Relaxed structures: TiAl(101) on YF3(010) (β-YF3 structure)

The metal film is strained to fit the substrate, and the learned potential PET-MAD placed it. DFT then relaxed the substrate's upper half and the film's two nearest planes, with the rest of the film rigid.

The substrate's slab alone (96 F and 32 Y atoms), relaxed in r2SCAN+rVV10:
128
Lattice="4.3468 6.3644 0 -13.0405 6.3644 0 0 0 32.9603" pbc="T T F"
F -0.607 1.011 5.5
F -5.917 4.194 5.5
F -1.57 4.194 5.5
F 2.777 4.194 5.5
F -9.301 7.376 5.5
F -4.954 7.376 5.5
F -0.607 7.376 5.5
F -5.917 10.558 5.5
F -3.895 3.318 6.714
F 0.452 3.318 6.714
F -11.323 6.5 6.714
F -6.976 6.5 6.714
F -2.629 6.5 6.714
F 1.718 6.5 6.714
F -8.242 9.683 6.714
F -3.895 9.683 6.714
Y -1.827 2.38 6.757
Y -9.043 5.563 6.757
Y -4.697 5.563 6.757
Y -0.35 5.563 6.757
Y -10.521 8.745 6.757
Y -6.174 8.745 6.757
Y -1.827 8.745 6.757
Y -9.043 11.927 6.757
F -0.559 1.054 8.074
F -5.964 4.236 8.074
F -1.617 4.236 8.074
F 2.73 4.236 8.074
F -9.253 7.418 8.074
F -4.906 7.418 8.074
F -0.559 7.418 8.074
F -5.964 10.6 8.074
F -2.703 2.139 8.891
F -8.167 5.321 8.892
F -3.82 5.321 8.892
F 0.527 5.321 8.892
F -11.397 8.503 8.891
F -7.05 8.503 8.891
F -2.703 8.503 8.891
F -8.167 11.685 8.892
Y 0.281 0.831 10.19
F -4.725 3.042 10.198
F -0.378 3.042 10.198
Y -6.803 4.013 10.191
Y -2.457 4.013 10.191
Y 1.89 4.013 10.191
F -10.491 6.225 10.197
F -6.144 6.225 10.197
F -1.797 6.225 10.197
F 2.55 6.225 10.197
Y -8.412 7.196 10.19
Y -4.065 7.195 10.19
Y 0.281 7.195 10.19
F -9.072 9.407 10.198
F -4.725 9.407 10.198
Y -6.803 10.378 10.191
F -2.687 2.126 11.468
F -8.18 5.308 11.468
F -3.833 5.308 11.468
F 0.514 5.308 11.468
F -11.381 8.49 11.468
F -7.034 8.49 11.468
F -2.687 8.49 11.468
F -8.18 11.672 11.468
F -0.514 1.056 12.332
F -6.007 4.238 12.332
F -1.66 4.239 12.332
F 2.687 4.239 12.332
F -9.207 7.421 12.332
F -4.861 7.421 12.332
F -0.514 7.421 12.332
F -6.007 10.603 12.332
Y -1.892 2.349 13.607
F -3.971 3.32 13.6
F 0.376 3.32 13.6
Y -8.977 5.531 13.607
Y -4.63 5.531 13.607
Y -0.283 5.531 13.607
F -11.245 6.502 13.6
F -6.898 6.502 13.6
F -2.551 6.502 13.6
F 1.796 6.502 13.6
Y -10.586 8.713 13.607
Y -6.239 8.713 13.607
Y -1.892 8.713 13.607
F -8.317 9.684 13.6
F -3.971 9.684 13.6
Y -8.977 11.895 13.607
F -0.529 1.04 14.906
F -5.994 4.222 14.906
F -1.647 4.222 14.906
F 2.7 4.222 14.906
F -9.223 7.404 14.906
F -4.876 7.404 14.906
F -0.529 7.404 14.906
F -5.994 10.586 14.906
F -2.733 2.123 15.72
F -8.138 5.306 15.72
F -3.791 5.306 15.72
F 0.556 5.306 15.72
F -11.426 8.488 15.72
F -7.08 8.488 15.72
F -2.733 8.488 15.72
F -8.138 11.67 15.72
Y 0.347 0.795 17.037
Y -6.871 3.978 17.036
Y -2.524 3.978 17.036
Y 1.823 3.978 17.036
Y -8.347 7.16 17.037
Y -4 7.16 17.037
Y 0.347 7.16 17.037
Y -6.871 10.342 17.036
F -4.803 3.04 17.08
F -0.456 3.04 17.08
F -10.415 6.222 17.08
F -6.068 6.222 17.08
F -1.721 6.222 17.08
F 2.625 6.222 17.08
F -9.149 9.405 17.08
F -4.803 9.405 17.08
F -2.781 2.165 18.293
F -8.09 5.347 18.293
F -3.743 5.347 18.293
F 0.604 5.347 18.293
F -11.474 8.529 18.293
F -7.128 8.529 18.293
F -2.781 8.529 18.293
F -8.09 11.711 18.293

The strained film alone (32 Al and 32 Ti atoms), relaxed in r2SCAN+rVV10:
64
Lattice="4.3468 6.3644 0 -13.0405 6.3644 0 0 0 32.9603" pbc="T T F"
Al -4.191 2.829 20.52
Al -1.475 3.624 20.52
Al 1.242 4.42 20.52
Al -10.712 6.011 20.52
Al -7.995 6.807 20.52
Al -5.278 7.602 20.52
Al -2.561 8.398 20.52
Al -9.082 11.58 20.52
Ti 0.406 1.61 20.639
Ti -6.114 4.792 20.639
Ti -3.397 5.587 20.639
Ti -0.681 6.383 20.639
Ti 2.036 7.178 20.639
Ti -9.918 8.769 20.639
Ti -7.201 9.565 20.639
Ti -4.484 10.361 20.639
Al -0.674 0.373 22.869
Ti -2.568 2.366 22.888
Ti 0.149 3.162 22.888
Al -7.195 3.555 22.869
Al -4.478 4.351 22.869
Al -1.761 5.146 22.869
Ti -9.088 5.548 22.888
Al 0.956 5.942 22.869
Ti -6.372 6.344 22.888
Ti -3.655 7.139 22.888
Al -10.998 7.533 22.869
Ti -0.938 7.935 22.888
Al -8.281 8.329 22.869
Al -5.564 9.124 22.869
Ti -10.175 10.322 22.888
Ti -7.458 11.117 22.888
Al -0.961 1.944 25.178
Al 1.756 2.74 25.178
Ti -5.579 3.138 25.178
Ti -2.863 3.933 25.178
Ti -0.146 4.729 25.178
Al -7.481 5.127 25.178
Ti 2.571 5.524 25.178
Al -4.764 5.922 25.178
Ti -12.1 6.32 25.178
Al -2.047 6.718 25.178
Ti -9.383 7.115 25.178
Al 0.669 7.513 25.178
Ti -6.666 7.911 25.178
Ti -3.949 8.707 25.178
Al -8.568 9.9 25.178
Al -5.851 10.695 25.178
Ti 0.589 1.5 27.486
Al -4.029 2.694 27.486
Al -1.313 3.489 27.486
Al 1.404 4.285 27.486
Ti -5.931 4.682 27.486
Ti -3.214 5.478 27.486
Al -10.55 5.876 27.486
Ti -0.497 6.274 27.486
Al -7.833 6.671 27.486
Ti 2.219 7.069 27.486
Al -5.116 7.467 27.486
Al -2.399 8.262 27.486
Ti -9.735 8.66 27.486
Ti -7.018 9.456 27.486
Ti -4.301 10.251 27.486
Al -8.919 11.444 27.486
